Relaxed crystal structures

Fe5O8 (Cc), relaxed in r2SCAN+U:
{"group": "Cc", "cell": {"a": 5.916, "b": 10.198, "c": 9.221, "beta": 90.92}, "sites": [["Fe", "4a", 0, 0.0825, 0], ["Fe", "4a", 0.0145, 0.4171, 0.5013], ["Fe", "4a", 0.2466, 0.1623, 0.2927], ["Fe", "4a", 0.2578, 0.3381, 0.0056], ["Fe", "4a", 0.2609, 0.1673, 0.6814], ["O", "4a", 0.0076, 0.085, 0.4009], ["O", "4a", 0.0299, 0.2437, 0.1379], ["O", "4a", 0.2377, 0.4922, 0.6092], ["O", "4a", 0.2477, 0.0148, 0.1407], ["O", "4a", 0.2592, 0.3251, 0.3999], ["O", "4a", 0.2706, 0.1633, 0.893], ["O", "4a", 0.4861, 0.241, 0.1392], ["O", "4a", 0.4948, 0.0811, 0.4046]]}
